Relaxed structures from a DFT study of gaseous WCl2(OH); name: dichloro(hydroxo)tungsten

They can include metastable forms and fragments. An ion may have rearranged or come apart. Learned potentials proposed many of the starting structures.

The neutral form of WCl2(OH) (2 Cl, 1 H, 1 O and 1 W atoms, quartet), relaxed in ωB97X-D3(BJ):
5
pbc="F F F"
W -0.371 0.076 0.259
Cl -1.88 1.535 -0.601
Cl -0.112 -0.29 2.483
O 0.756 -0.841 -0.932
H 1.607 -0.481 -1.209

The cation of WCl2(OH) (2 Cl, 1 H, 1 O and 1 W atoms, charge +1, triplet), relaxed in ωB97X-D3(BJ):
5
pbc="F F F"
W -0.286 0.15 0.243
Cl -2.272 0.82 -0.395
Cl -0.054 0.398 2.409
O 0.975 -0.508 -0.824
H 1.638 -0.861 -1.434

The anion of WCl2(OH) (2 Cl, 1 H, 1 O and 1 W atoms, charge -1, triplet), relaxed in ωB97X-D3(BJ):
5
pbc="F F F"
W -0.354 0.063 0.296
Cl -2.083 1.298 -0.624
Cl 0.251 -0.265 2.506
O 0.73 -0.849 -0.968
H 1.455 -0.248 -1.21
